Relaxed structures from a DFT study of an adlayer of N(CH3)2 on Mo/Si-terminated tetragonal MoSi2(110)

They can include metastable forms and reference structures, such as a clean host or a free molecule. Learned potentials proposed many of the starting structures, and made any amorphous part.

A slab (C16H48Mo28N8Si56), relaxed in rev-vdW-DF2 with the first 42 atoms held:
156
Lattice="12.0174 0 0 -6.0044 10.4182 0 0 0 25" pbc="T T F"
Si 10.746 0.245 6
Mo 8.155 0.744 6
Si 5.564 1.243 6
Si 3.021 1.733 6
Mo 0.43 2.232 6
Si 9.857 2.732 6
Si 7.314 3.222 6
Mo 4.723 3.721 6
Si 2.132 4.22 6
Si -0.411 4.71 6
Mo -3.002 5.209 6
Si 6.424 5.708 6
Si 3.881 6.198 6
Mo 1.29 6.697 6
Si -1.301 7.197 6
Si -3.844 7.686 6
Mo 5.583 8.186 6
Si 2.992 8.685 6
Si 0.449 9.175 6
Mo -2.142 9.674 6
Si -4.733 10.173 6
Mo 0 0 8.274
Si 9.426 0.499 8.274
Si 6.884 0.989 8.274
Mo 4.293 1.488 8.274
Si 1.702 1.988 8.274
Si -0.841 2.477 8.274
Mo 8.585 2.977 8.274
Si 5.994 3.476 8.274
Si 3.451 3.966 8.274
Mo 0.86 4.465 8.274
Si -1.731 4.964 8.274
Si 7.744 5.454 8.274
Mo 5.153 5.953 8.274
Si 2.562 6.452 8.274
Si 0.019 6.942 8.274
Mo -2.572 7.441 8.274
Si 6.854 7.941 8.274
Si 4.312 8.431 8.274
Mo 1.721 8.93 8.274
Si -0.871 9.429 8.274
Si -3.413 9.919 8.274
Si 10.741 0.272 10.53
Mo 8.147 0.743 10.523
Si 5.545 1.249 10.534
Mo 0.451 2.216 10.477
Si 7.318 3.216 10.524
Mo 4.735 3.721 10.504
Si 2.111 4.216 10.529
Si -3.81 7.701 10.549
Mo 5.576 8.188 10.53
Si 3.027 1.714 10.561
Si 9.884 2.729 10.602
Si -0.417 4.669 10.587
Mo -2.996 5.208 10.553
Si 6.421 5.721 10.564
Si 3.887 6.215 10.589
Mo 1.3 6.7 10.552
Si -1.308 7.187 10.557
Si 2.978 8.678 10.606
Si 0.457 9.159 10.586
Mo -2.12 9.67 10.559
Si -4.708 10.18 10.592
Si 3.477 4.006 12.649
Mo 0.042 0.015 12.731
Si 9.535 0.573 12.738
Si 6.857 0.941 12.685
Si 1.639 2.033 12.71
Si 5.995 3.519 12.706
Mo 0.881 4.444 12.737
Si -0.018 6.937 12.703
Si 6.907 8.002 12.663
Si -1.73 4.837 12.84
Si 7.811 5.45 12.769
Si 4.301 8.495 12.823
Si -0.94 9.488 12.814
Mo 4.324 1.573 12.919
Mo 8.484 2.944 12.863
Mo 5.23 5.998 12.873
Mo -2.549 7.455 12.949
Mo 1.711 8.924 12.905
Si 2.607 6.366 13.078
Si -3.449 9.924 13.194
Si -0.704 2.474 13.617
N 1.786 5.459 14.586
N -4.724 10.215 14.643
H 3.533 4.329 14.838
N 8.168 2.665 14.87
N 5.514 6.154 14.934
H 6.594 1.269 14.967
N 4.634 1.941 15.03
H 5.379 3.943 14.983
H 7.543 5.56 15.049
H 6.909 8.17 14.976
N 1.691 8.959 14.999
H 8.21 0.593 15.074
H 2.441 1.492 15.079
H 0.344 6.902 15.069
N -2.369 7.364 15.054
H -0.409 9.077 15.163
H 10.337 0.447 15.31
C 2.564 4.466 15.328
H -1.517 5.439 15.256
C 7.608 1.449 15.377
N -0.919 2.373 15.402
H 2.062 3.494 15.363
H 3.745 8.948 15.438
C 6.65 9.146 15.411
H 5.563 9.232 15.371
C 1.635 0.903 15.531
H 3.596 6.79 15.475
H 9.1 4.351 15.589
C 1.058 6.245 15.567
H -3.058 9.262 15.632
H 0.796 1.564 15.685
C 5.159 3.128 15.678
H 0.056 4.138 15.724
C 6.712 5.887 15.683
H 4.122 0.066 15.839
C 0.492 9.103 15.787
C -1.926 6.254 15.86
C 4.562 6.582 15.927
C 2.781 9.009 15.947
C 8.567 3.495 15.963
C 10.644 1.179 16.063
C -2.679 8.348 16.067
C 4.437 1.05 16.157
H 6.071 2.889 16.242
H 1.755 6.832 16.175
C -0.364 3.332 16.319
H 0.519 5.605 16.266
H 7.046 6.765 16.27
H 2.757 4.805 16.358
H 6.516 5.105 16.44
H 0.513 10.042 16.356
H 1.976 0.507 16.499
H 7.523 1.463 16.482
H 4.455 3.496 16.451
H -2.755 5.89 16.497
H 4.92 7.489 16.452
H -5.059 9.164 16.47
H 7.699 3.829 16.558
H -1.155 6.581 16.582
H 0.396 8.316 16.564
H 2.749 9.932 16.553
H 11.437 0.724 16.69
H 5.368 0.954 16.745
H 9.794 1.353 16.744
H 9.197 2.959 16.68
H 4.44 5.818 16.722
H 2.723 8.194 16.695
H -1.792 8.572 16.691
H -3.427 7.947 16.781
H 3.704 1.468 16.874
H 0.446 2.9 16.948
H -1.107 3.755 17.022

A slab (C16H48Mo28N8Si56), relaxed in rev-vdW-DF2 with the first 42 atoms held:
156
Lattice="12.0174 0 0 -6.0044 10.4182 0 0 0 25" pbc="T T F"
Si 10.746 0.245 6
Mo 8.155 0.744 6
Si 5.564 1.243 6
Si 3.021 1.733 6
Mo 0.43 2.232 6
Si 9.857 2.732 6
Si 7.314 3.222 6
Mo 4.723 3.721 6
Si 2.132 4.22 6
Si -0.411 4.71 6
Mo -3.002 5.209 6
Si 6.424 5.708 6
Si 3.881 6.198 6
Mo 1.29 6.697 6
Si -1.301 7.197 6
Si -3.844 7.686 6
Mo 5.583 8.186 6
Si 2.992 8.685 6
Si 0.449 9.175 6
Mo -2.142 9.674 6
Si -4.733 10.173 6
Mo 0 0 8.274
Si 9.426 0.499 8.274
Si 6.884 0.989 8.274
Mo 4.293 1.488 8.274
Si 1.702 1.988 8.274
Si -0.841 2.477 8.274
Mo 8.585 2.977 8.274
Si 5.994 3.476 8.274
Si 3.451 3.966 8.274
Mo 0.86 4.465 8.274
Si -1.731 4.964 8.274
Si 7.744 5.454 8.274
Mo 5.153 5.953 8.274
Si 2.562 6.452 8.274
Si 0.019 6.942 8.274
Mo -2.572 7.441 8.274
Si 6.854 7.941 8.274
Si 4.312 8.431 8.274
Mo 1.721 8.93 8.274
Si -0.871 9.429 8.274
Si -3.413 9.919 8.274
Si 10.748 0.277 10.532
Mo 8.146 0.744 10.524
Si 5.538 1.249 10.533
Mo 0.462 2.228 10.493
Si 7.32 3.213 10.537
Mo 4.729 3.725 10.527
Si 2.13 4.21 10.539
Si 3.902 6.211 10.539
Mo 1.3 6.688 10.539
Si -3.811 7.696 10.542
Mo 5.573 8.189 10.519
Si 3.026 1.713 10.571
Si 9.884 2.725 10.62
Si -0.408 4.672 10.59
Mo -2.994 5.2 10.564
Si 6.421 5.715 10.566
Si -1.305 7.178 10.569
Si 2.987 8.699 10.576
Si 0.45 9.161 10.576
Mo -2.121 9.665 10.565
Si -4.712 10.182 10.593
Si 6.9 7.978 12.646
Mo 0.043 0.012 12.744
Si 9.531 0.568 12.734
Si 6.836 0.939 12.675
Si 1.628 2.026 12.732
Si 5.992 3.498 12.727
Si 3.464 3.985 12.734
Si 2.643 6.481 12.727
Si 0.009 6.925 12.733
Mo 0.895 4.489 12.838
Si -1.749 4.82 12.837
Si 7.798 5.437 12.781
Si 4.319 8.502 12.814
Si -0.948 9.467 12.823
Mo 4.307 1.553 12.93
Mo 8.482 2.919 12.896
Mo 5.216 5.998 12.862
Mo -2.56 7.423 12.931
Mo 1.71 8.915 12.877
Si -3.457 9.879 13.208
Si -0.677 2.433 13.732
N -4.751 10.108 14.659
H 6.523 1.254 14.923
N 8.158 2.594 14.915
N 1.2 4.827 14.857
N 5.47 6.076 14.917
H 6.962 8.04 14.924
N 4.593 1.89 15.041
H 5.152 3.946 15.011
N -2.386 7.285 15.035
N 1.68 8.887 14.961
H 8.112 0.513 15.074
H 2.463 1.303 15.148
H 3.22 4.404 15.066
H 7.465 5.398 15.072
H 0.141 6.606 15.132
H -0.424 8.869 15.126
H 10.363 0.367 15.212
H -1.629 5.318 15.183
H 2.162 3.023 15.321
H 5.56 9.027 15.322
C 7.529 1.387 15.368
H 3.538 6.699 15.357
H 3.731 8.875 15.437
C 6.65 8.992 15.378
N -0.878 2.287 15.515
C 2.244 4.095 15.499
C 1.64 0.741 15.594
C 0.945 6.029 15.593
H 1.829 6.677 15.614
C 5.053 3.101 15.695
C 6.644 5.78 15.691
C 0.474 8.951 15.748
H -3.011 9.192 15.655
H 0.831 1.433 15.789
H 9.394 4.008 15.783
C -2.047 6.117 15.807
H -1.79 10.39 15.819
C 4.459 6.441 15.873
C 2.756 8.914 15.928
C 10.648 1.031 16.036
C 8.598 3.341 16.058
C -2.656 8.258 16.07
C 4.462 0.97 16.154
H 6.022 2.93 16.186
H -0.263 4.143 16.289
H -2.936 5.753 16.346
H 7.013 6.658 16.256
H 0.435 9.889 16.323
H -5.075 8.988 16.441
H 1.98 0.295 16.541
H 7.399 1.379 16.467
H 4.368 3.382 16.52
H 7.775 3.913 16.518
H 6.408 5.026 16.466
H 4.786 7.299 16.494
H 0.439 8.152 16.517
H 11.409 0.51 16.649
C -0.464 3.13 16.625
H 2.291 4.286 16.591
H 4.254 5.616 16.585
H -1.316 6.359 16.601
H 2.677 8.071 16.642
H 2.707 9.819 16.561
H 5.4 0.927 16.738
H 9.777 1.169 16.695
H 0.678 5.816 16.651
H -1.759 8.443 16.692
H -3.412 7.868 16.783
H 3.707 1.325 16.881
H 8.95 2.68 16.862
H 0.452 2.74 17.119
H -1.241 3.159 17.408

A slab (C16H48Mo28N8Si56), relaxed in rev-vdW-DF2 with the first 42 atoms held:
156
Lattice="12.0174 0 0 -6.0044 10.4182 0 0 0 25" pbc="T T F"
Si 10.746 0.245 6
Mo 8.155 0.744 6
Si 5.564 1.243 6
Si 3.021 1.733 6
Mo 0.43 2.232 6
Si 9.857 2.732 6
Si 7.314 3.222 6
Mo 4.723 3.721 6
Si 2.132 4.22 6
Si -0.411 4.71 6
Mo -3.002 5.209 6
Si 6.424 5.708 6
Si 3.881 6.198 6
Mo 1.29 6.697 6
Si -1.301 7.197 6
Si -3.844 7.686 6
Mo 5.583 8.186 6
Si 2.992 8.685 6
Si 0.449 9.175 6
Mo -2.142 9.674 6
Si -4.733 10.173 6
Mo 0 0 8.274
Si 9.426 0.499 8.274
Si 6.884 0.989 8.274
Mo 4.293 1.488 8.274
Si 1.702 1.988 8.274
Si -0.841 2.477 8.274
Mo 8.585 2.977 8.274
Si 5.994 3.476 8.274
Si 3.451 3.966 8.274
Mo 0.86 4.465 8.274
Si -1.731 4.964 8.274
Si 7.744 5.454 8.274
Mo 5.153 5.953 8.274
Si 2.562 6.452 8.274
Si 0.019 6.942 8.274
Mo -2.572 7.441 8.274
Si 6.854 7.941 8.274
Si 4.312 8.431 8.274
Mo 1.721 8.93 8.274
Si -0.871 9.429 8.274
Si -3.413 9.919 8.274
Si 10.756 0.269 10.529
Mo 0.464 2.229 10.481
Si 7.364 3.206 10.522
Mo 4.717 3.727 10.506
Si 2.128 4.212 10.542
Mo -2.996 5.24 10.522
Mo 1.291 6.693 10.535
Si -3.814 7.699 10.542
Mo 5.574 8.178 10.521
Mo 8.136 0.729 10.559
Si 5.556 1.25 10.563
Si 3.012 1.718 10.579
Si 9.908 2.72 10.627
Si -0.411 4.684 10.564
Si 6.425 5.707 10.558
Si 3.888 6.201 10.555
Si -1.303 7.194 10.552
Si 2.979 8.69 10.586
Si 0.454 9.188 10.609
Mo -2.119 9.662 10.573
Si -4.713 10.179 10.605
Si 6.023 3.497 12.618
Si 9.532 0.426 12.694
Mo 8.627 2.957 12.747
Si 3.429 3.951 12.745
Si 2.578 6.422 12.749
Si -0.002 6.986 12.723
Si 6.868 7.899 12.655
Si 1.525 2.057 12.758
Si -1.751 4.861 12.752
Si 7.78 5.402 12.77
Si 4.325 8.441 12.807
Mo -5.96 10.359 12.785
Mo 4.289 1.567 12.863
Mo 0.854 4.557 12.867
Mo 5.147 5.929 12.854
Mo -2.571 7.413 12.933
Mo 1.731 8.901 12.91
Si -0.935 9.466 12.854
Si 6.814 1.018 12.991
Si -3.451 9.863 13.139
Si -1.057 2.073 13.878
N 7.62 1.879 14.461
N -4.656 10.029 14.65
H 6.225 3.493 14.731
N 0.79 4.697 14.889
N 5.202 5.885 14.939
H 9.046 0.433 15.011
N 4.492 1.775 14.969
H 7.234 7.951 14.966
N 1.812 8.755 15.014
H 2.559 1.226 15.141
H 7.276 5.771 15.108
H -0.293 6.497 15.106
N -2.573 7.24 15.055
C 7.066 2.992 15.227
H 3.869 3.746 15.219
H -2.794 5.158 15.249
H 1.871 2.991 15.306
H 3.894 8.547 15.299
H -0.234 8.564 15.345
H 5.713 8.802 15.255
H -0.778 10.291 15.297
H 7.86 3.729 15.389
H 3.16 6.086 15.399
C 6.798 8.878 15.367
C 8.302 1.086 15.465
C 1.72 0.678 15.578
C 0.516 5.928 15.579
H 1.417 6.551 15.551
H -2.46 9.277 15.572
N -1.105 2.113 15.675
C 6.39 5.823 15.741
H 0.907 1.37 15.758
C 4.161 2.883 15.815
C 1.433 3.825 15.832
H -1.238 4.173 15.757
C 4.929 0.747 15.86
C -2.649 6.046 15.868
C 4.13 5.978 15.891
C 0.685 8.711 15.91
C 2.968 8.7 15.87
H 7.578 0.491 16.024
C -2.456 8.299 16.041
H 11.17 0.064 16.116
H 8.787 1.758 16.164
H 6.72 2.655 16.217
C -1.492 3.315 16.373
H 2.213 4.376 16.38
H 6.379 4.955 16.433
H 6.477 6.706 16.408
H -4.986 8.931 16.442
H 2.049 0.253 16.541
H 5.78 1.082 16.487
H 3.352 2.611 16.522
H 4.997 3.177 16.48
H -1.735 5.93 16.472
H 0.599 9.619 16.533
H 3.086 9.602 16.495
H 4.143 0.468 16.593
C 10.999 1.015 16.622
H 0.745 3.447 16.602
H 9.447 3.357 16.628
H 4.104 5.106 16.571
H 0.256 5.753 16.643
H -3.46 6.117 16.618
H 4.307 6.832 16.566
H 2.849 7.885 16.601
H 0.779 7.904 16.66
H -1.542 8.18 16.651
H -3.277 8.242 16.779
H 10.07 0.924 17.217
H -0.957 3.401 17.338
H -0.208 1.183 17.359

A slab (C18H54Mo28N9Si56), relaxed in rev-vdW-DF2 with the first 42 atoms held:
165
Lattice="12.0174 0 0 -6.0044 10.4182 0 0 0 25" pbc="T T F"
Si 10.746 0.245 6
Mo 8.155 0.744 6
Si 5.564 1.243 6
Si 3.021 1.733 6
Mo 0.43 2.232 6
Si 9.857 2.732 6
Si 7.314 3.222 6
Mo 4.723 3.721 6
Si 2.132 4.22 6
Si -0.411 4.71 6
Mo -3.002 5.209 6
Si 6.424 5.708 6
Si 3.881 6.198 6
Mo 1.29 6.697 6
Si -1.301 7.197 6
Si -3.844 7.686 6
Mo 5.583 8.186 6
Si 2.992 8.685 6
Si 0.449 9.175 6
Mo -2.142 9.674 6
Si -4.733 10.173 6
Mo 0 0 8.274
Si 9.426 0.499 8.274
Si 6.884 0.989 8.274
Mo 4.293 1.488 8.274
Si 1.702 1.988 8.274
Si -0.841 2.477 8.274
Mo 8.585 2.977 8.274
Si 5.994 3.476 8.274
Si 3.451 3.966 8.274
Mo 0.86 4.465 8.274
Si -1.731 4.964 8.274
Si 7.744 5.454 8.274
Mo 5.153 5.953 8.274
Si 2.562 6.452 8.274
Si 0.019 6.942 8.274
Mo -2.572 7.441 8.274
Si 6.854 7.941 8.274
Si 4.312 8.431 8.274
Mo 1.721 8.93 8.274
Si -0.871 9.429 8.274
Si -3.413 9.919 8.274
Mo 8.156 0.749 10.483
Mo 0.433 2.205 10.496
Si 9.842 2.737 10.468
Si 7.313 3.23 10.538
Si -0.397 4.74 10.533
Mo -2.976 5.209 10.469
Mo 1.312 6.704 10.471
Mo 5.617 8.193 10.488
Mo -2.155 9.685 10.534
Si -4.767 10.17 10.533
Si 10.747 0.193 10.599
Si 5.573 1.234 10.624
Si 3.016 1.742 10.627
Mo 4.716 3.699 10.557
Si 2.136 4.225 10.556
Si 6.445 5.706 10.629
Si 3.91 6.228 10.588
Si -1.27 7.21 10.613
Si -3.847 7.646 10.593
Si 3.035 8.667 10.64
Si 0.498 9.162 10.562
Si -0.938 2.448 12.553
Si -1.742 5.091 12.639
Si 9.329 0.494 12.676
Mo 8.609 3.015 12.676
Si 6.047 3.422 12.699
Mo 0.866 4.421 12.698
Si 2.432 6.482 12.707
Si -0.789 9.336 12.652
Si -3.554 10.01 12.655
Mo 5.107 5.953 12.81
Si 6.758 7.865 12.756
Mo 1.708 8.947 12.817
Mo 4.224 1.429 12.933
Si 3.424 3.932 12.922
Mo -2.56 7.537 12.883
Mo 11.93 0.001 12.955
Si 1.57 2.038 13.113
Si 6.87 1.093 13.392
Si 7.567 5.308 13.543
Si -0.025 6.654 13.649
Si 4.181 8.168 13.909
H 9.551 3.682 14.359
N 4.084 4.774 14.487
H 0.612 9.079 14.517
H -0.93 2.463 14.614
H 9.632 1.259 14.743
N 1.08 3.072 14.709
H 8.126 2.621 14.842
N -2.612 8.05 14.848
H 5.588 3.371 14.922
H -3.453 9.921 14.882
N 11.482 0.216 14.988
N 3.863 1.148 14.984
H 2.071 5.229 14.98
H 1.754 1.02 15.149
C 8.723 3.515 15.116
H -4.671 8.275 15.087
H 2.32 9.304 15.114
H -1.314 9.673 15.086
N 7.101 0.64 15.169
C -0.271 3.087 15.226
H -0.652 4.104 15.213
H 3.197 6.569 15.194
C 1.279 9.645 15.239
N 7.95 4.707 15.274
C 3.083 5.496 15.282
C 2.66 0.47 15.396
C 5.028 4.176 15.415
H 5.926 6.786 15.399
C 10.207 0.675 15.472
H -2.082 5.594 15.51
N -0.101 6.332 15.467
H 8 6.723 15.567
C -3.804 7.784 15.582
C -1.613 8.752 15.607
H 2.949 3.165 15.683
H 5.74 4.918 15.739
H -0.725 8.136 15.708
N 4.322 8.07 15.783
H 3.596 10.234 15.752
C 1.895 3.155 15.925
H 5.457 1.99 16.047
H 9.288 3.239 16.021
H 1.7 7.27 15.974
H -5.004 9.653 16.093
C 4.586 1.39 16.211
C -1.279 5.899 16.187
H 0.919 9.244 16.198
C -5.874 10.274 16.23
H -0.324 2.696 16.26
H 4.524 3.782 16.308
H 3.214 5.266 16.346
C 5.374 7.198 16.251
H 10.322 1.281 16.391
H 2.659 0.273 16.48
C 7.389 1.216 16.483
H 1.613 4.031 16.522
C 0.857 6.776 16.45
H 1.692 2.285 16.569
H 7.109 2.267 16.558
H -3.744 8.118 16.635
H -1.973 9.01 16.615
H 4.898 0.446 16.689
C 7.683 4.915 16.701
H 0.421 0.767 16.793
H 8.445 1.147 16.775
H 4.954 6.361 16.841
H -1.673 6.705 16.838
H -1.026 5.064 16.871
H 7.142 5.836 16.921
H 6.065 7.733 16.932
H 2.742 9.043 16.919
H 5.45 9.738 16.886
H 3.946 1.902 16.957
C 3.569 8.344 17.013
H 7.092 4.088 17.137
H 1.231 5.931 17.062
H 0.402 7.487 17.177
H 6.818 0.671 17.261
H 8.637 4.956 17.262
H 3.18 7.4 17.448
H 4.246 8.756 17.789

A slab (C18H54Mo28N9Si56), relaxed in rev-vdW-DF2 with the first 42 atoms held:
165
Lattice="12.0174 0 0 -6.0044 10.4182 0 0 0 25" pbc="T T F"
Si 10.746 0.245 6
Mo 8.155 0.744 6
Si 5.564 1.243 6
Si 3.021 1.733 6
Mo 0.43 2.232 6
Si 9.857 2.732 6
Si 7.314 3.222 6
Mo 4.723 3.721 6
Si 2.132 4.22 6
Si -0.411 4.71 6
Mo -3.002 5.209 6
Si 6.424 5.708 6
Si 3.881 6.198 6
Mo 1.29 6.697 6
Si -1.301 7.197 6
Si -3.844 7.686 6
Mo 5.583 8.186 6
Si 2.992 8.685 6
Si 0.449 9.175 6
Mo -2.142 9.674 6
Si -4.733 10.173 6
Mo 0 0 8.274
Si 9.426 0.499 8.274
Si 6.884 0.989 8.274
Mo 4.293 1.488 8.274
Si 1.702 1.988 8.274
Si -0.841 2.477 8.274
Mo 8.585 2.977 8.274
Si 5.994 3.476 8.274
Si 3.451 3.966 8.274
Mo 0.86 4.465 8.274
Si -1.731 4.964 8.274
Si 7.744 5.454 8.274
Mo 5.153 5.953 8.274
Si 2.562 6.452 8.274
Si 0.019 6.942 8.274
Mo -2.572 7.441 8.274
Si 6.854 7.941 8.274
Si 4.312 8.431 8.274
Mo 1.721 8.93 8.274
Si -0.871 9.429 8.274
Si -3.413 9.919 8.274
Mo 8.156 0.748 10.483
Mo 0.434 2.204 10.496
Si 9.843 2.737 10.468
Si 7.314 3.229 10.539
Si -0.397 4.74 10.533
Mo -2.976 5.208 10.47
Mo 1.313 6.703 10.471
Mo 5.617 8.192 10.488
Mo -2.154 9.685 10.533
Si -4.767 10.17 10.534
Si 10.748 0.193 10.599
Si 5.574 1.233 10.624
Si 3.017 1.741 10.627
Mo 4.717 3.699 10.557
Si 2.136 4.224 10.556
Si 6.445 5.706 10.629
Si 3.911 6.228 10.588
Si -1.269 7.21 10.614
Si -3.845 7.646 10.593
Si 3.035 8.666 10.64
Si 0.499 9.161 10.562
Si -0.937 2.446 12.554
Si -1.741 5.088 12.641
Si 9.331 0.491 12.676
Mo 8.609 3.013 12.677
Si 6.048 3.419 12.698
Mo 0.868 4.419 12.698
Si 2.434 6.48 12.706
Si -0.787 9.335 12.652
Si -3.552 10.009 12.655
Mo 5.109 5.953 12.809
Si 6.761 7.863 12.756
Mo 1.709 8.944 12.817
Mo 4.226 1.427 12.933
Si 3.426 3.931 12.921
Mo -2.558 7.537 12.883
Mo 11.932 0 12.956
Si 1.572 2.036 13.112
Si 6.872 1.09 13.393
Si 7.57 5.304 13.543
Si -0.023 6.652 13.651
Si 4.185 8.166 13.909
H 9.552 3.674 14.36
N 4.087 4.774 14.486
H 0.617 9.074 14.517
H -0.927 2.46 14.616
H 9.634 1.255 14.746
N 1.083 3.07 14.709
H 8.126 2.616 14.846
N -2.606 8.048 14.85
H 5.593 3.372 14.92
H -3.448 9.919 14.884
N 11.485 0.214 14.989
N 3.868 1.147 14.984
H 2.075 5.228 14.979
H 1.76 1.018 15.149
C 8.724 3.51 15.117
H -4.664 8.27 15.09
H 2.327 9.3 15.113
H -1.305 9.671 15.082
N 7.106 0.635 15.171
C -0.268 3.084 15.227
H -0.65 4.101 15.216
H 3.2 6.568 15.193
C 1.285 9.64 15.238
N 7.953 4.702 15.274
C 3.087 5.495 15.281
C 2.666 0.47 15.397
C 5.032 4.176 15.413
H 5.933 6.785 15.398
C 10.211 0.672 15.474
H -2.079 5.59 15.512
N -0.098 6.329 15.469
H 8.01 6.72 15.575
C -3.797 7.782 15.586
C -1.606 8.751 15.606
H 2.953 3.164 15.68
H 5.744 4.917 15.738
H -0.719 8.134 15.71
N 4.328 8.068 15.783
H 3.602 10.229 15.755
C 1.9 3.154 15.923
H 5.464 1.99 16.044
H 9.291 3.234 16.022
H 1.703 7.263 15.976
H -4.998 9.651 16.092
C 4.593 1.39 16.209
C -1.276 5.896 16.189
H 0.926 9.238 16.197
C -5.868 10.271 16.23
H -0.319 2.692 16.261
H 4.528 3.781 16.307
H 3.218 5.265 16.346
C 5.381 7.196 16.25
H 10.327 1.277 16.393
H 2.664 0.275 16.481
C 7.394 1.207 16.486
H 1.618 4.03 16.52
C 0.86 6.771 16.453
H 1.698 2.284 16.567
H 7.114 2.259 16.565
H -3.736 8.12 16.638
H -1.967 9.014 16.614
H 4.904 0.446 16.688
C 7.684 4.908 16.702
H 0.426 0.765 16.793
H 8.449 1.137 16.778
H 4.962 6.359 16.84
H -1.671 6.703 16.839
H -1.024 5.061 16.874
H 7.145 5.83 16.923
H 6.071 7.732 16.931
H 2.746 9.036 16.919
H 5.458 9.735 16.886
H 3.954 1.903 16.956
C 3.575 8.339 17.014
H 7.092 4.081 17.134
H 1.233 5.926 17.064
H 0.406 7.482 17.179
H 6.823 0.661 17.262
H 8.637 4.946 17.265
H 3.188 7.394 17.448
H 4.252 8.752 17.79

A slab (C18H54Mo28N9Si56), relaxed in rev-vdW-DF2 with the first 42 atoms held:
165
Lattice="12.0174 0 0 -6.0044 10.4182 0 0 0 25" pbc="T T F"
Si 10.746 0.245 6
Mo 8.155 0.744 6
Si 5.564 1.243 6
Si 3.021 1.733 6
Mo 0.43 2.232 6
Si 9.857 2.732 6
Si 7.314 3.222 6
Mo 4.723 3.721 6
Si 2.132 4.22 6
Si -0.411 4.71 6
Mo -3.002 5.209 6
Si 6.424 5.708 6
Si 3.881 6.198 6
Mo 1.29 6.697 6
Si -1.301 7.197 6
Si -3.844 7.686 6
Mo 5.583 8.186 6
Si 2.992 8.685 6
Si 0.449 9.175 6
Mo -2.142 9.674 6
Si -4.733 10.173 6
Mo 0 0 8.274
Si 9.426 0.499 8.274
Si 6.884 0.989 8.274
Mo 4.293 1.488 8.274
Si 1.702 1.988 8.274
Si -0.841 2.477 8.274
Mo 8.585 2.977 8.274
Si 5.994 3.476 8.274
Si 3.451 3.966 8.274
Mo 0.86 4.465 8.274
Si -1.731 4.964 8.274
Si 7.744 5.454 8.274
Mo 5.153 5.953 8.274
Si 2.562 6.452 8.274
Si 0.019 6.942 8.274
Mo -2.572 7.441 8.274
Si 6.854 7.941 8.274
Si 4.312 8.431 8.274
Mo 1.721 8.93 8.274
Si -0.871 9.429 8.274
Si -3.413 9.919 8.274
Si 5.53 1.224 10.533
Mo 0.432 2.212 10.492
Si 9.86 2.749 10.49
Si 7.34 3.276 10.529
Mo 4.719 3.69 10.524
Si 2.155 4.218 10.536
Si -0.396 4.739 10.542
Mo -2.971 5.226 10.496
Si 3.922 6.222 10.537
Mo 1.298 6.681 10.456
Mo 5.61 8.22 10.465
Mo -2.153 9.667 10.547
Si 10.752 0.215 10.602
Mo 8.145 0.74 10.569
Si 3.01 1.738 10.633
Si -1.31 7.185 10.637
Si -3.865 7.658 10.626
Si 3.032 8.647 10.618
Si 0.467 9.12 10.551
Si -4.747 10.179 10.558
Si 6.458 5.737 10.652
Si -0.914 2.516 12.592
Si 6.129 3.611 12.634
Si 2.561 6.433 12.617
Si 6.815 1.07 12.682
Mo 8.65 3.131 12.689
Mo 0.929 4.424 12.682
Si -1.638 5.107 12.733
Si -0.835 9.065 12.696
Si -3.494 10.068 12.713
Si 9.394 0.441 12.794
Mo 5.079 6 12.763
Si 6.702 7.941 12.756
Mo 1.7 8.766 12.753
Mo 11.975 0.068 12.91
Mo 4.34 1.436 12.884
Si 3.486 3.876 12.893
Si 1.665 2.067 13.137
Mo -2.747 7.458 13.101
Si 0.365 6.705 13.714
Si 4.172 8.288 13.828
N 7.87 0.815 14.22
Si 8.348 5.166 14.215
N 4.161 4.792 14.425
H -0.777 2.63 14.629
H 8.856 2.679 14.581
N 1.27 3.07 14.748
H 1.842 9.153 14.743
H 5.426 3.208 14.843
N 11.695 0.213 14.941
C 7.976 2.055 14.947
H 7.067 2.652 14.94
N 4.284 1.202 15.024
H 10.092 1.528 15.022
H 2.161 5.216 14.967
H -1.277 9.622 14.975
H -3.084 10 14.98
H 0.284 10.099 15.003
C 1.368 10.14 15.037
H 3.27 6.569 15.136
N -2.552 7.982 15.08
H 2.17 1.123 15.152
C 3.174 5.498 15.242
C -0.063 3.123 15.292
C 5.18 4.183 15.269
H 6.084 4.79 15.304
H 5.91 6.852 15.265
C 3.056 0.568 15.448
H -0.385 4.158 15.366
N 0.349 6.523 15.517
H -4.706 9.474 15.529
C 10.493 0.685 15.568
H -0.515 8.161 15.554
C -1.436 8.731 15.598
H 3.724 10.326 15.561
H 3.156 3.111 15.74
N 4.34 8.172 15.686
H -1.531 5.631 15.796
H 7.65 7.28 15.795
H 2.063 7.665 15.809
H 8.274 1.862 15.985
C 2.095 3.14 15.968
H 9.981 3.361 16.048
N 8.334 4.697 16.037
C -5.49 10.08 15.967
H 6.032 1.852 16.098
C 5.334 7.227 16.124
H 1.674 10.265 16.087
C 5.056 1.4 16.248
C -3.425 7.647 16.18
H -0.122 2.645 16.288
H 4.825 4.034 16.301
H 3.328 5.271 16.302
C -0.677 5.992 16.371
C 1.266 7.211 16.386
H 3.014 0.413 16.543
H 0.945 0.46 16.605
H 10.653 0.988 16.622
H 1.851 2.285 16.62
H 1.835 4.03 16.553
H 4.867 6.373 16.644
H -1.607 9.052 16.64
C 9.283 3.838 16.725
H 5.95 9.457 16.653
H 5.221 0.445 16.783
H 6.712 5.848 16.828
H -2.984 6.886 16.836
H -3.611 8.53 16.82
H 2.859 9.251 16.842
H 6.024 7.684 16.854
C 3.733 8.613 16.946
H 4.507 2.043 16.968
H -0.271 5.191 17.017
H 0.762 7.998 16.992
C 7.437 5.102 17.115
H 1.709 6.504 17.113
H -1.043 6.775 17.064
H 8.76 3.052 17.308
H 6.882 4.22 17.5
H -2.156 4.409 17.476
H 3.434 7.732 17.546
H 4.46 9.167 17.574
H 8.008 5.509 17.974
